Relaxed structures: amorphous SiO2/HfO2 with an oxide layer of 50% In and 50% P

Each slab has the added oxide between SiO2 below and HfO2 above. Learned potentials melted, quenched and relaxed it. DFT then relaxed only its middle, for up to 12 steps.

A slab (Hf24In4O112P4Si24), relaxed in r2SCAN:
168
Lattice="10.5 0 0 0 10.5 0 0 0 30" pbc="T T F"
O 2.688 8.373 5.359
O 5.634 8.903 5.399
O 8.114 7.74 5.456
O 8.917 5.226 5.691
O 0.233 7.231 5.681
O 9.83 2.774 5.904
O 2.514 5.866 6.029
O 7.098 3.295 6.108
Si 9.237 6.753 6.119
Si 4.132 8.754 6.061
O 1.936 1.716 6.179
Si 1.753 7.309 6.207
Si 7.04 8.724 6.203
O 4.945 4.82 6.35
O 4.581 2.198 6.369
Si 8.638 3.799 6.405
O 7.721 10.191 6.422
Si 0.407 1.832 6.731
O 3.812 10.216 6.669
O 10.269 0.332 6.775
Si 5.612 3.394 6.773
Si 3.354 1.25 6.88
Si 3.883 5.871 6.924
O 4.424 7.41 6.949
Si 8.854 0.055 7.535
O 9.16 6.843 7.742
O 6.888 8.104 7.725
O 1.863 7.658 7.826
O 8.757 3.938 8.031
O 0.353 2.418 8.269
O 3.043 1.366 8.449
O 8.46 1.379 8.385
O 5.71 3.415 8.377
O 3.432 5.638 8.479
Si 8.254 7.881 8.597
O 9.001 9.326 8.579
Si 9.342 2.672 8.863
Si 2.546 6.866 9.104
O 1.292 6.121 9.83
Si 2.902 1.801 10.025
Si 5.464 3.388 9.982
O 8.046 7.304 10.063
O 3.344 7.834 10.108
O 3.89 3.065 10.229
O 9.455 2.727 10.457
O 6.391 2.151 10.553
O 1.488 2.186 10.767
O 5.878 4.704 10.842
O 3.413 0.528 10.893
O 0.573 8.43 10.852
Si 0.831 6.844 11.18
Si 0.022 1.955 11.428
O 10.255 0.348 11.506
Si 8.521 7.142 11.604
Si 3.492 7.598 11.723
O 9.929 6.288 11.751
O 4.838 6.815 11.973
Si 10.298 9.324 11.962
Si 6.331 1.579 12.062
O 2.149 6.755 12.144
O 5.656 0.107 12.175
Si 5.917 5.638 12.202
O 8.836 8.65 12.161
Si 4.032 0.008 12.282
O 7.383 6.328 12.347
O 3.548 9.002 12.523
O 5.188 2.573 12.723
O 7.72 1.624 12.841
O 10.163 2.501 12.918
O 0.721 9.095 13.319
O 3.559 0.967 13.563
O 5.589 4.979 13.603
O 2.988 3.424 13.669
Si 8.868 2.167 13.876
P 4.118 2.425 13.866
O 1.663 6.964 14.642
P 0.724 8.225 14.619
O 8.225 3.345 14.777
O 9.803 7.762 14.835
O 9.277 0.929 14.891
In 1.911 4.712 14.924
O 4.836 2.549 15.18
In 6.327 4.205 15.277
O 0.334 3.655 15.424
O 1.368 9.054 15.728
O 6.94 7.263 16.029
O 4.4 7.737 16.231
P 9.215 0.657 16.472
O 8.827 5.461 16.596
Hf 9.408 3.63 16.732
O 2.506 5.514 16.691
Hf 2.41 7.503 16.734
O 9.018 9.688 16.672
Hf 9.077 7.392 16.764
P 5.798 7.8 16.88
O 8.079 1.652 16.954
O 10.467 1.304 17.081
O 6.171 4.491 17.194
O 6.106 9.247 17.286
O 0.454 6.988 17.52
O 0.277 3.844 18.262
O 5.734 7.039 18.26
In 1.527 2.008 18.553
O 8.273 7.564 18.63
O 2.683 0.362 18.672
O 8.257 3.697 18.672
O 2.806 7.159 18.67
O 2.783 3.738 18.77
Hf 1.581 5.421 18.786
Hf 7.161 1.882 19.016
Hf 6.627 5.174 18.979
O 8.264 0.166 19.134
Hf 6.849 9.215 19.227
O 5.693 0.573 19.379
O 5.757 3.323 19.536
O 0.039 5.585 20.138
Hf 3.837 0.082 20.226
O 0.162 2.041 20.183
O 0.073 8.787 20.212
O 5.175 8.824 20.244
Hf 9.47 3.773 20.304
O 5.147 5.608 20.291
Hf 3.934 7.282 20.342
Hf 4 3.8 20.36
Hf 9.372 7.312 20.359
In 9.881 0.151 20.455
O 7.992 5.402 20.674
O 2.655 5.464 20.717
O 3.151 1.964 20.825
O 8.026 2.206 20.791
O 7.89 8.711 20.891
O 2.774 8.944 20.871
O 9.196 7.21 22.45
O 3.946 0.205 22.453
O 9.195 0.207 22.452
O 3.941 3.715 22.45
O 9.192 3.707 22.453
O 3.947 7.207 22.45
O 1.419 0.209 22.648
O 6.669 0.207 22.644
O 1.416 3.708 22.648
O 6.666 3.709 22.646
O 1.422 7.21 22.642
O 6.671 7.21 22.649
Hf 2.532 1.959 22.937
Hf 7.783 1.959 22.936
Hf 2.535 5.459 22.934
Hf 7.783 5.459 22.936
Hf 2.538 8.96 22.936
Hf 7.788 8.959 22.937
Hf 5.203 0.207 24.034
Hf 10.45 0.206 24.036
Hf 5.195 3.709 24.034
Hf 10.446 3.707 24.036
Hf 5.2 7.208 24.036
Hf 10.453 7.208 24.032
O 3.906 1.964 24.405
O 9.155 1.959 24.409
O 3.903 5.462 24.411
O 9.156 5.462 24.407
O 3.911 8.958 24.41
O 9.162 8.96 24.41
O 1.096 1.957 24.463
O 6.346 1.957 24.459
O 1.096 5.459 24.457
O 6.345 5.457 24.46
O 1.103 8.957 24.459
O 6.352 8.96 24.462

A slab (Hf24In4O112P4Si24), relaxed in r2SCAN:
168
Lattice="10.5 0 0 0 10.5 0 0 0 30" pbc="T T F"
O 8.064 9.692 5.297
O 6.904 7.275 5.538
O 8.141 2.042 5.738
O 1.685 6.778 5.808
O 9.667 7.594 5.813
O 1.143 9.414 5.802
O 4.306 6.373 5.935
Si 8.178 8.204 6.002
O 1.596 1.596 6.116
O 2.412 4.269 6.176
Si 8.206 0.493 6.292
Si 0.683 7.931 6.336
O 10.346 3.455 6.491
Si 2.838 5.842 6.462
Si 5.647 7.048 6.591
Si 0.858 0.258 6.684
Si 1.409 3.101 6.749
O 9.749 0.4 6.806
Si 8.802 3.103 6.815
O 8.108 4.556 6.99
O 5.395 8.51 7.32
O 6.993 0.261 7.387
O 7.948 8.412 7.623
O 6.148 6.028 7.739
O 0.767 7.976 7.966
O 2.857 6.079 8.056
Si 6.639 9.309 8.055
O 8.52 2.298 8.211
O 1.36 10.481 8.207
O 1.627 2.932 8.336
Si 7.375 5.182 8.307
Si 0.899 9.18 9.057
O 6.852 3.969 9.241
O 8.51 5.921 9.215
Si 7.718 2.631 9.584
Si 3.427 5.918 9.583
O 6.292 9.157 9.59
O 3.575 4.286 9.662
O 9.928 9.474 9.711
Si 2.314 3.238 9.755
O 4.65 6.976 9.793
O 1.935 8.96 10.292
O 6.686 1.659 10.408
O 2.832 1.848 10.394
Si 5.745 7.915 10.507
O 8.934 2.886 10.618
O 1.186 3.83 10.776
Si 8.414 6.325 10.791
O 2.558 6.254 10.908
O 6.94 6.938 10.946
O 9.574 7.372 11.2
Si 9.551 9.001 11.215
O 8.105 9.459 11.706
O 5.402 8.756 11.843
O 8.509 5.133 11.86
Si 1.815 9.292 11.902
Si 3.144 1.614 11.971
Si 6.28 1.794 12.01
Si 8.707 3.551 12.072
O 4.688 2.071 12.188
O 0.228 9.601 12.171
O 2.751 0.065 12.301
Si 1.101 3.769 12.402
Si 2.532 6.395 12.53
O 7.312 2.911 12.649
Si 6.721 9.392 12.596
O 2.16 7.966 12.769
O 6.493 0.456 12.868
O 2.19 2.625 12.854
O 10.099 3.342 12.887
O 1.449 5.245 13.011
O 3.872 6.112 13.399
O 6.939 8.511 13.901
O 10.41 8.282 14.803
O 4.795 3.522 15.071
In 8.451 8.748 15.167
O 4.975 0.962 15.256
In 4.166 5.452 15.258
O 1.687 9.985 15.491
P 4.485 2.266 15.891
P 0.847 8.781 15.878
O 8.327 0.018 16.078
O 1.888 7.602 16.156
O 3.015 2.272 16.276
O 7.65 7.276 16.416
In 6.513 0.456 16.655
In 1.383 1.133 16.694
O 2.728 5.433 16.766
O 5.37 6.257 16.895
O 10.354 2.26 17.147
O 0.196 5.84 17.058
P 1.601 6.364 17.134
O 5.385 2.305 17.186
P 6.396 7.379 17.221
O 5.752 8.799 17.247
O 0.114 9.029 17.187
O 1.657 6.909 18.608
O 6.692 7.085 18.741
O 1.19 0.477 18.808
O 3.867 0.489 18.904
O 6.39 0.472 18.852
O 9.036 4.045 18.908
O 9.101 0.498 18.975
O 3.83 3.974 18.957
Hf 10.213 2.342 19.092
O 1.067 3.981 19.053
O 6.306 3.985 19.062
O 4.13 7.498 19.106
O 9.394 7.501 19.097
Hf 10.262 5.621 19.224
Hf 10.211 9.379 19.213
Hf 5.008 2.294 19.268
Hf 5.014 5.609 19.304
Hf 4.967 9.341 19.31
Hf 2.412 0.514 20.44
Hf 7.702 0.522 20.465
Hf 2.414 3.943 20.481
Hf 7.694 3.985 20.481
Hf 2.554 7.427 20.499
Hf 7.843 7.452 20.519
O 3.541 2.211 20.72
O 8.757 2.259 20.691
O 1.032 9.115 20.747
O 3.577 5.682 20.775
O 8.826 5.701 20.776
O 6.271 9.142 20.823
O 3.529 9.27 20.762
O 8.784 9.265 20.757
O 1.008 2.145 20.88
O 6.238 2.147 20.911
O 1.026 5.826 20.892
O 6.268 5.801 20.917
O 2.148 0.456 22.573
O 7.398 0.462 22.58
O 2.148 3.963 22.573
O 7.404 3.959 22.582
O 2.153 7.458 22.573
O 7.404 7.453 22.578
O 4.872 0.461 22.775
O 10.118 0.459 22.765
O 4.874 3.959 22.767
O 10.124 3.963 22.778
O 4.876 7.459 22.775
O 10.125 7.462 22.77
Hf 0.734 2.209 23.053
Hf 5.989 2.211 23.064
Hf 0.739 5.713 23.059
Hf 5.99 5.708 23.061
Hf 0.738 9.213 23.055
Hf 5.986 9.21 23.061
Hf 3.397 0.459 24.16
Hf 8.652 0.458 24.162
Hf 3.401 3.958 24.157
Hf 8.652 3.96 24.168
Hf 3.4 7.458 24.161
Hf 8.654 7.459 24.163
O 2.101 2.209 24.526
O 7.354 2.213 24.541
O 2.103 5.714 24.536
O 7.355 5.709 24.539
O 2.105 9.211 24.53
O 7.357 9.209 24.532
O 4.543 2.213 24.585
O 9.796 2.205 24.581
O 4.545 5.705 24.58
O 9.798 5.714 24.586
O 4.546 9.208 24.586
O 9.799 9.212 24.583

A slab (Hf24In4O112P4Si24), relaxed in r2SCAN:
168
Lattice="10.5 0 0 0 10.5 0 0 0 30" pbc="T T F"
O 3.106 8.949 5.332
O 0.48 10.253 5.361
O 5.95 8.423 5.484
O 4.925 0.256 5.813
O 8.492 9.428 5.92
Si 4.584 9.181 6.01
O 8.967 1.576 6.062
Si 1.683 9.349 6.055
Si 9.61 0.079 6.24
O 7.892 6.78 6.158
Si 7.364 8.308 6.328
O 0.907 7.991 6.449
O 6.48 2.259 6.576
O 8.209 4.13 6.752
O 10.202 5.732 6.871
Si 5.309 1.259 7.017
Si 8.014 2.541 6.984
Si 8.597 5.654 7.102
O 3.987 2.076 7.385
O 2.145 10.183 7.367
Si 0.682 6.831 7.527
O 4.511 8.769 7.604
O 10.131 0.107 7.797
O 2.105 6.207 7.899
O 7.072 8.589 7.911
O 5.833 0.377 8.28
O 1.533 2.036 8.345
Si 1.116 0.447 8.36
Si 5.747 9.278 8.55
O 8.243 2.182 8.556
Si 3.064 2.583 8.584
O 3.358 4.165 8.651
O 8.265 6.064 8.652
O 0.012 7.313 8.932
Si 2.675 5.5 9.218
Si 9.161 6.872 9.737
O 1.348 10.336 9.796
O 4.053 6.186 9.93
O 3.394 2.028 10.036
O 5.651 8.858 10.08
Si 8.04 1.961 10.183
O 1.626 5.318 10.397
O 8.231 8.031 10.355
O 7.104 3.297 10.573
O 7.186 0.736 10.785
O 9.474 1.873 11.02
O 9.678 6.014 11.004
Si 6.791 8.212 11.054
O 6.153 6.661 11.243
P 4.775 6.015 11.289
Si 1.631 9.978 11.323
O 2.212 8.467 11.351
Si 3.423 1.834 11.626
Si 0.582 5.557 11.639
O 5.042 4.542 11.651
O 5.027 1.942 11.849
Si 6.065 3.22 11.801
O 2.81 0.394 11.952
O 0.234 10.206 12.081
Si 9.883 1.065 12.433
O 0.36 4.2 12.42
O 3.877 6.617 12.363
O 6.848 8.954 12.427
O 2.672 2.967 12.492
O 1.255 6.559 12.718
Si 2.511 7.566 12.667
Hf 6.715 0.407 12.79
O 6.83 2.815 13.133
O 8.604 0.679 13.296
Si 1.295 3.246 13.334
O 0.4 1.914 13.389
O 5.133 0.103 13.888
O 2.818 8.434 13.935
O 8.081 4.786 14.603
O 1.683 3.96 14.728
Hf 4.179 9.366 15.045
O 5.603 8.027 15.118
In 7.186 2.925 15.158
O 10.269 5.452 15.644
O 3.068 0.543 15.723
O 7.141 1.023 15.7
Si 1.353 5.009 15.947
P 8.811 5.043 15.906
O 2.147 6.387 15.983
O 5.716 3.991 16.24
O 0.876 1.502 16.586
O 8.789 3.652 16.654
In 6.535 7.347 16.698
O 1.299 9.571 16.686
P 1.966 0.454 16.775
O 8.122 6.041 16.809
O 3.824 8.685 17.078
O 8.044 8.753 17.074
O 1.392 4.291 17.398
Hf 1.92 7.778 17.445
In 7.621 0.305 17.488
P 5.353 3.816 17.694
In 10.499 2.868 17.864
O 3.882 3.877 17.917
O 10.452 7.566 17.912
O 2.646 0.633 18.177
O 6.079 2.585 18.326
Si 9.115 8.392 18.288
O 8.793 1.911 18.625
O 6.082 4.932 18.563
O 5.732 7.498 18.614
O 5.86 0.037 18.72
O 2.501 6.241 18.82
O 9.324 9.942 18.775
Hf 4.449 9.043 18.994
O 9.535 4.518 19.131
Hf 7.755 3.738 19.263
O 2.411 8.797 19.29
O 8.383 7.475 19.419
Hf 2.546 4.207 19.465
O 1.288 2.588 19.591
Hf 2.33 0.93 20.172
O 3.874 2.403 20.217
Hf 9.137 0.749 20.333
Hf 5.649 1.35 20.301
Hf 9.641 6.224 20.323
Hf 5.66 6.281 20.265
Hf 2.249 7.178 20.576
O 7.429 2.405 20.66
O 4.085 5.082 20.693
O 1.037 5.164 20.715
O 7.546 5.232 20.738
O 0.386 7.697 20.729
O 4.338 7.743 20.656
O 4.148 10.397 20.706
O 0.563 0.146 20.801
O 7.534 10.308 20.848
O 2.362 1.03 22.427
O 5.863 1.029 22.431
O 9.364 1.03 22.431
O 2.365 6.281 22.436
O 5.864 6.277 22.434
O 9.367 6.281 22.433
O 2.367 3.754 22.626
O 5.866 3.75 22.627
O 9.367 3.754 22.631
O 2.367 9.002 22.629
O 5.867 9.001 22.625
O 9.365 9.002 22.627
Hf 0.616 4.869 22.918
Hf 4.117 4.868 22.916
Hf 7.616 4.866 22.916
Hf 0.615 10.117 22.912
Hf 4.117 10.115 22.911
Hf 7.617 10.117 22.914
Hf 2.366 2.279 24.013
Hf 5.865 2.279 24.017
Hf 9.366 2.279 24.017
Hf 2.365 7.531 24.021
Hf 5.866 7.53 24.017
Hf 9.365 7.53 24.018
O 0.616 0.984 24.384
O 4.115 0.983 24.382
O 7.617 0.983 24.388
O 0.619 3.424 24.441
O 4.116 3.425 24.441
O 7.615 3.424 24.443
O 0.615 6.235 24.392
O 4.117 6.234 24.389
O 7.616 6.234 24.387
O 0.615 8.678 24.441
O 4.117 8.676 24.441
O 7.614 8.675 24.442

A slab (Hf24In4O112P4Si24), relaxed in r2SCAN:
168
Lattice="10.5 0 0 0 10.5 0 0 0 30" pbc="T T F"
O 5.563 3.87 5.361
O 8.309 4.967 5.375
O 2.836 3.386 5.595
O 0.028 6.51 5.635
O 0.514 9.245 5.75
O 0.252 3.848 5.858
O 1.137 1.319 6.053
Si 7.028 4.199 6.063
Si 9.777 5.136 6.097
Si 4.324 3.213 6.237
O 6.629 0.207 6.255
O 9.182 0.542 6.274
O 7.637 2.713 6.271
Si 1.472 2.885 6.331
O 4.456 1.588 6.366
O 4.326 9.26 6.414
Si 0.607 7.782 6.465
Si 0.201 0.11 6.586
Si 5.103 0.162 6.807
Si 7.81 1.194 6.771
O 2.194 7.564 6.783
O 6.644 5.121 7.358
Si 3.623 8.075 7.354
O 4.559 6.758 7.567
O 4.365 4.037 7.66
O 9.522 5.233 7.684
O 10.154 7.907 7.788
O 1.792 2.909 7.923
Si 5.218 5.362 8.126
O 0.399 10.289 8.207
O 5.194 0.178 8.415
O 7.838 1.337 8.373
O 3.38 8.829 8.779
Si 10.381 8.952 9.02
Si 0.921 2.808 9.343
Si 9.452 5.197 9.309
O 10.222 1.746 9.441
Si 4.395 9.832 9.522
Si 8.832 0.886 9.609
O 0.166 4.192 9.715
O 5.418 5.491 9.7
O 9.072 9.732 9.668
O 7.967 4.91 9.927
O 9.775 6.564 10.099
O 0.924 8.406 10.13
O 5.564 9.125 10.373
O 3.454 0.254 10.454
O 2.052 2.547 10.521
Si 6.669 5.479 10.738
O 8.175 1.383 10.974
O 4.68 2.513 11.028
Si 3.293 1.697 11.125
Si 0.443 7.135 11.072
O 6.748 6.983 11.386
O 1.515 6.054 11.512
Si 5.995 8.374 11.743
O 6.305 4.467 11.925
O 10.196 7.881 12.336
In 6.92 0.864 12.378
Si 5.15 3.413 12.365
O 4.549 8.143 12.508
O 3.034 1.362 12.723
In 1.799 4.411 12.71
O 6.859 9.372 12.665
O 0.048 0.047 12.842
O 3.829 4.138 12.9
O 0.597 2.747 13.049
O 1.983 8.727 13.137
O 5.909 2.303 13.294
Si 0.377 9.011 13.25
Si 3.502 8.661 13.582
Si 0.303 1.384 13.79
P 3.149 1.054 14.261
O 3.849 10.112 14.264
O 1.31 5.389 14.439
O 1.648 0.843 14.673
O 9.54 1.457 14.811
O 3.636 7.502 14.764
O 10.369 8.775 14.788
O 3.837 1.996 15.131
O 8.008 6.726 15.566
O 5.55 6.229 15.806
Si 1.471 5.406 15.988
P 4.106 6.834 16.036
Hf 9.593 7.779 16.214
O 6.635 1.104 16.399
O 3.166 5.674 16.36
In 8.78 0.939 16.548
P 6.977 6.157 16.552
O 0.695 6.691 16.635
O 1.03 4.08 16.811
O 7.269 4.701 16.792
O 8.452 9.37 16.878
O 4.234 7.846 17.134
O 4.324 0.075 17.181
P 5.599 0.822 17.437
O 6.949 7.061 17.802
O 9.174 2.224 18.201
O 5.386 2.071 18.372
O 9.63 7.736 18.54
O 6.239 10.333 18.586
O 2.487 2.481 18.744
Hf 0.741 3.752 18.722
In 7.715 3.786 18.651
Hf 3.913 9.097 18.72
O 9.508 4.899 18.819
O 2.145 10.263 18.791
O 2.424 4.974 18.916
Hf 7.855 8.914 18.86
O 5.806 4.711 18.992
O 9.462 10.196 19.032
O 2.389 7.819 19.111
Hf 4.048 3.727 19.224
Hf 0.653 8.953 19.376
O 5.007 7.834 19.814
O 0.483 2.269 20.237
O 7.502 2.313 20.23
Hf 2.334 1.164 20.256
Hf 9.266 1.231 20.274
Hf 6.026 6.249 20.33
Hf 9.393 6.27 20.291
O 7.733 7.518 20.311
Hf 5.89 1.095 20.378
Hf 2.252 6.287 20.397
O 4.129 10.327 20.546
O 4.204 2.398 20.685
O 0.673 4.996 20.761
O 7.73 5.054 20.824
O 4.1 5.222 20.808
O 0.525 7.517 20.75
O 7.554 10.269 20.758
O 0.69 10.308 20.873
O 2.385 0.95 22.441
O 5.889 0.947 22.44
O 9.388 0.951 22.441
O 2.394 6.2 22.454
O 5.892 6.199 22.454
O 9.395 6.205 22.46
O 2.389 3.673 22.645
O 5.892 3.672 22.643
O 9.391 3.677 22.649
O 2.393 8.92 22.638
O 5.891 8.918 22.639
O 9.392 8.923 22.646
Hf 0.642 4.791 22.942
Hf 4.141 4.788 22.934
Hf 7.641 4.791 22.939
Hf 0.643 10.039 22.922
Hf 4.142 10.037 22.92
Hf 7.64 10.036 22.924
Hf 2.388 2.198 24.029
Hf 5.889 2.198 24.027
Hf 9.388 2.198 24.03
Hf 2.395 7.454 24.036
Hf 5.892 7.452 24.037
Hf 9.394 7.455 24.043
O 0.636 0.904 24.398
O 4.139 0.905 24.392
O 7.638 0.904 24.397
O 0.649 6.158 24.417
O 4.144 6.157 24.409
O 7.642 6.157 24.414
O 0.639 3.345 24.463
O 4.139 3.346 24.458
O 7.638 3.346 24.462
O 0.646 8.601 24.456
O 4.143 8.602 24.457
O 7.64 8.6 24.458

A slab (Hf24In4O112P4Si24), relaxed in r2SCAN:
168
Lattice="10.5 0 0 0 10.5 0 0 0 30" pbc="T T F"
O 8.124 0.929 5.395
O 7.974 6.078 5.539
O 9.106 3.44 5.595
O 7.489 8.835 5.612
O 5.513 0.102 5.708
O 0.269 1.223 5.667
Si 9.298 1.867 6.033
Si 7.098 10.354 6.057
O 2.879 0.58 6.207
O 4.642 2.486 6.3
Si 8.251 4.642 6.317
O 5.643 7.14 6.332
Si 7.268 7.373 6.292
O 6.774 4.021 6.517
O 1.047 9.253 6.472
Si 1.318 0.357 6.587
Si 4.408 0.924 6.591
O 4.247 4.987 6.554
O 2.831 7.26 6.651
Si 5.257 3.793 6.986
Si 4.265 6.544 6.974
Si 1.547 7.996 7.378
O 7.22 0.104 7.668
O 9.171 1.807 7.653
O 9.016 5.047 7.707
O 0.276 7.023 7.66
O 8.074 7.434 7.726
O 1.049 0.831 8.124
O 4.71 0.629 8.181
Si 9.333 6.546 8.28
O 5.75 8.758 8.485
O 5.366 3.629 8.599
O 4.401 6.579 8.596
Si 6.03 10.327 8.722
Si 10.263 1.562 8.805
O 2.059 8.61 8.785
O 0.334 3.09 9.168
O 2.837 3.448 9.159
O 1.761 5.77 9.523
Si 5.129 7.666 9.494
Si 1.507 4.083 9.761
O 9.452 6.941 9.87
Si 2.076 7.335 9.931
O 9.423 0.881 9.991
Si 4.375 3.34 10.029
O 6.205 10.463 10.29
O 5.77 2.526 10.622
O 3.663 7.54 10.58
O 5.936 7.03 10.759
O 4.415 4.829 10.856
O 8.937 3.319 11.122
O 1.169 7.732 11.155
Si 8.903 1.69 11.283
O 3.457 2.512 11.326
Si 10.019 7.665 11.289
Si 6.093 1.172 11.392
O 1.085 4.075 11.36
Si 4.599 6.274 11.393
O 9.627 9.158 11.673
O 7.597 1.172 12.023
Si 10.283 3.448 12.063
O 10.252 1.755 12.274
O 9.79 6.473 12.376
O 5.032 0.801 12.532
Si 3.564 1.553 12.608
O 2.407 0.486 12.762
O 4.148 6.461 12.916
In 0.501 10.342 13.025
O 9.967 4.113 13.463
Si 10.067 5.705 13.762
O 3.743 2.476 14.053
O 0.252 8.7 14.111
O 5.179 8.135 14.346
P 4.503 6.72 14.417
O 0.831 5.886 14.69
O 8.712 6.035 14.65
O 5.487 5.658 14.829
O 0.322 1.033 14.897
O 3.276 6.812 15.273
In 1.22 7.739 15.445
O 7.585 8.068 15.399
P 3.751 2.745 15.563
Si 6.068 8.678 15.619
O 6.246 10.268 15.623
O 3.131 4.144 15.831
P 8.361 6.818 15.911
P 10.082 1.008 16.188
O 8.774 1.871 16.23
O 5.195 2.828 16.164
O 2.916 1.743 16.339
O 9.449 10.119 16.551
In 5.855 4.78 16.712
O 9.554 7.308 16.724
O 7.536 5.93 16.801
Hf 7.587 0.346 16.934
O 5.524 8.116 16.992
O 1.754 7.148 17.309
O 0.459 1.397 17.406
Hf 2.639 5.352 17.369
O 4.476 5.927 17.888
Hf 2.129 2.12 18.248
O 1.141 4.051 18.264
O 6.954 1.319 18.519
O 7.464 9.37 18.476
O 3.91 1.003 18.63
O 6.564 4.019 18.554
O 3.656 3.584 18.67
In 9.043 7.949 18.779
O 0.261 9.241 18.786
Hf 5.512 7.666 18.948
O 3.636 8.653 18.98
Hf 5.381 2.353 19.091
Hf 1.711 7.898 19.186
O 7.415 6.772 19.339
O 2.39 6.01 19.54
O 10.498 6.681 19.672
O 1.783 1.051 19.938
Hf 0.379 4.793 20.079
Hf 7.114 5.024 20.2
Hf 3.78 10.265 20.236
O 8.997 1.102 20.284
Hf 3.785 4.849 20.335
Hf 7.326 10.499 20.262
O 5.261 6.204 20.398
Hf 0.092 10.496 20.362
O 8.993 4.217 20.544
O 5.491 1.022 20.612
O 5.572 9.014 20.592
O 5.48 3.648 20.771
O 2 3.806 20.847
O 1.963 9.096 20.833
O 8.925 9.062 20.763
O 0.235 4.952 22.411
O 3.732 4.96 22.408
O 7.231 4.961 22.411
O 0.232 10.202 22.407
O 3.731 10.209 22.404
O 7.231 10.209 22.406
O 0.234 2.426 22.601
O 3.732 2.434 22.604
O 7.236 2.435 22.599
O 0.232 7.676 22.592
O 3.733 7.683 22.606
O 7.231 7.683 22.604
Hf 1.982 3.547 22.893
Hf 8.986 3.549 22.892
Hf 5.484 3.551 22.889
Hf 1.981 8.796 22.885
Hf 5.482 8.799 22.891
Hf 8.983 8.798 22.886
Hf 0.232 0.958 23.992
Hf 3.731 0.961 23.989
Hf 7.232 0.965 23.988
Hf 0.232 6.213 23.99
Hf 3.731 6.211 23.995
Hf 7.232 6.215 23.995
O 1.98 2.108 24.422
O 5.485 2.111 24.414
O 8.982 2.11 24.419
O 1.985 4.919 24.365
O 5.48 4.92 24.363
O 8.982 4.92 24.364
O 1.977 7.361 24.416
O 5.482 7.362 24.423
O 8.986 7.363 24.415
O 1.981 10.166 24.357
O 5.479 10.171 24.36
O 8.981 10.168 24.359
